Relaxed structures: F-43m InSb(110) on F-43m CdS(110)

3 cells of InSb(110) on 4 of CdS(110), with [1-1-2] along [1-10]; the film is strained by +3.7% and +3.7% in the plane and −2.5% along its normal. The learned potential PET-MAD placed the film on the substrate, for up to three pairs of terminations. DFT then relaxed up to 6 Å on each side of the interface, with the rest of the substrate held and the rest of the film rigid, and the same atoms of each slab alone.

The interface (44 Cd, 30 In, 44 S and 30 Sb atoms), relaxed in r2SCAN+rVV10:
148
Lattice="8.2902 0 0 0 11.7241 0 0 0 57.6" pbc="T T F"
S 2.08 1.59 7.078
S 6.225 1.59 7.078
S 2.08 7.452 7.078
S 6.225 7.452 7.078
Cd 0.007 0.443 7.727
Cd 4.152 0.443 7.727
Cd 0.007 6.305 7.727
Cd 4.152 6.305 7.727
Cd 2.078 2.964 9.175
Cd 6.223 2.964 9.175
Cd 2.078 8.827 9.175
Cd 6.223 8.827 9.175
S 0.005 4.418 9.344
S 4.151 4.418 9.344
S 0.005 10.28 9.344
S 4.151 10.28 9.344
S 2.076 1.511 11.315
S 6.221 1.511 11.315
S 2.076 7.373 11.315
S 6.221 7.373 11.315
Cd 0.003 0.048 11.409
Cd 4.149 0.048 11.409
Cd 0.003 5.91 11.409
Cd 4.149 5.91 11.409
Cd 2.072 2.931 13.42
Cd 6.218 2.931 13.42
S 0 4.396 13.42
S 4.145 4.396 13.42
Cd 2.072 8.793 13.42
Cd 6.218 8.793 13.42
S 0 10.258 13.42
S 4.145 10.258 13.42
Cd 0 0 15.492
Cd 4.145 0 15.492
S 2.072 1.466 15.492
S 6.218 1.466 15.492
Cd 0 5.862 15.492
Cd 4.145 5.862 15.492
S 2.072 7.327 15.492
S 6.218 7.327 15.492
Cd 2.072 2.931 17.565
Cd 6.218 2.931 17.565
S 0 4.396 17.565
S 4.145 4.396 17.565
Cd 2.072 8.793 17.565
Cd 6.218 8.793 17.565
S 0 10.258 17.565
S 4.145 10.258 17.565
Cd 0 0 19.637
Cd 4.145 0 19.637
S 2.072 1.466 19.637
S 6.218 1.466 19.637
Cd 0 5.862 19.637
Cd 4.145 5.862 19.637
S 2.072 7.327 19.637
S 6.218 7.327 19.637
Cd 2.072 2.931 21.71
Cd 6.218 2.931 21.71
S 0 4.396 21.71
S 4.145 4.396 21.71
Cd 2.072 8.793 21.71
Cd 6.218 8.793 21.71
S 0 10.258 21.71
S 4.145 10.258 21.71
Cd 4.251 0.141 23.665
Cd 8.217 0.082 23.735
S 2.045 7.258 23.707
S 2.083 1.446 23.768
Cd 4.146 5.822 23.819
Cd 8.239 5.831 23.754
S 6.204 7.308 23.813
S 6.242 1.654 23.899
Cd 2.085 9.025 25.514
S 4.286 10.23 25.563
S 0.067 4.285 25.805
S 8.207 10.32 25.769
Cd 2.142 2.797 25.91
S 4.067 4.447 25.968
Cd 6.269 8.685 25.995
Cd 6.149 3.049 26.113
Cd 0.508 6.235 27.226
S 2.183 7.936 27.735
Cd 3.948 11.251 27.813
S 6.391 6.974 27.945
S 2.001 1.281 27.959
Cd 3.959 6.106 27.968
Cd 8.207 11.465 28.048
S 6.096 1.374 28.067
Sb 2.206 5.314 30.059
In 4.912 10.181 30.106
In 2.526 2.498 30.179
In 7.881 6.933 30.193
Sb 7.767 9.745 30.204
Sb 5.191 1.437 30.429
Sb 6.418 5.643 32.299
In 3.62 6.463 32.287
Sb 0.974 1.591 32.373
In 6.65 2.785 32.42
Sb 3.611 9.339 32.45
In 0.981 10.463 32.431
Sb 5.068 1.621 34.605
In 2.352 2.631 34.605
Sb 2.304 5.529 34.605
In 7.878 6.539 34.605
Sb 7.831 9.437 34.605
In 5.115 10.447 34.605
Sb 0.923 1.621 36.856
In 6.497 2.631 36.856
Sb 6.449 5.529 36.856
In 3.733 6.539 36.856
Sb 3.686 9.437 36.856
In 0.97 10.447 36.856
Sb 5.068 1.621 39.107
In 2.352 2.631 39.107
Sb 2.304 5.529 39.107
In 7.878 6.539 39.107
Sb 7.831 9.437 39.107
In 5.115 10.447 39.107
Sb 0.923 1.621 41.358
In 6.497 2.631 41.358
Sb 6.449 5.529 41.358
In 3.733 6.539 41.358
Sb 3.686 9.437 41.358
In 0.97 10.447 41.358
Sb 5.068 1.621 43.609
In 2.352 2.631 43.609
Sb 2.304 5.529 43.609
In 7.878 6.539 43.609
Sb 7.831 9.437 43.609
In 5.115 10.447 43.609
Sb 0.923 1.621 45.86
In 6.497 2.631 45.86
Sb 6.449 5.529 45.86
In 3.733 6.539 45.86
Sb 3.686 9.437 45.86
In 0.97 10.447 45.86
Sb 5.024 1.595 48.094
Sb 2.261 5.503 48.094
Sb 7.787 9.411 48.094
In 2.323 2.614 48.153
In 7.85 6.522 48.153
In 5.086 10.43 48.153
In 6.87 2.917 49.761
In 4.106 6.825 49.761
In 1.343 10.733 49.761
Sb 1.046 1.728 50.551
Sb 6.573 5.636 50.551
Sb 3.81 9.544 50.551

The strained slab of F-43m InSb(110) alone (30 In and 30 Sb atoms), relaxed in r2SCAN+rVV10:
60
Lattice="8.2902 0 0 0 11.7241 0 0 0 34.56" pbc="T T F"
Sb 5.174 1.707 6.948
Sb 2.41 5.614 6.949
Sb 7.937 9.523 6.948
In 2.708 2.893 7.752
In 8.234 6.802 7.751
In 5.471 10.71 7.752
In 6.425 2.6 9.349
In 3.662 6.508 9.349
In 0.898 10.416 9.349
Sb 0.847 1.587 9.422
Sb 6.374 5.495 9.422
Sb 3.611 9.403 9.422
Sb 5.031 1.624 11.655
In 2.315 2.634 11.655
Sb 2.268 5.532 11.655
In 7.842 6.542 11.655
Sb 7.795 9.44 11.655
In 5.079 10.45 11.655
Sb 0.886 1.624 13.906
In 6.46 2.634 13.906
Sb 6.413 5.532 13.906
In 3.697 6.542 13.906
Sb 3.65 9.44 13.906
In 0.934 10.45 13.906
Sb 5.031 1.624 16.157
In 2.315 2.634 16.158
Sb 2.268 5.532 16.157
In 7.842 6.542 16.158
Sb 7.795 9.44 16.157
In 5.079 10.45 16.158
Sb 0.886 1.624 18.408
In 6.46 2.634 18.409
Sb 6.413 5.532 18.408
In 3.697 6.542 18.409
Sb 3.65 9.44 18.408
In 0.934 10.45 18.409
Sb 5.031 1.624 20.659
In 2.315 2.634 20.66
Sb 2.268 5.532 20.659
In 7.842 6.542 20.66
Sb 7.795 9.44 20.659
In 5.079 10.45 20.66
Sb 0.886 1.624 22.91
In 6.46 2.634 22.911
Sb 6.413 5.532 22.91
In 3.697 6.542 22.911
Sb 3.65 9.44 22.91
In 0.934 10.45 22.911
Sb 4.988 1.598 25.144
Sb 2.224 5.506 25.144
Sb 7.751 9.414 25.144
In 2.287 2.617 25.203
In 7.813 6.525 25.203
In 5.05 10.433 25.203
In 6.833 2.92 26.812
In 4.07 6.828 26.812
In 1.307 10.736 26.812
Sb 1.01 1.731 27.602
Sb 6.537 5.639 27.602
Sb 3.773 9.547 27.602
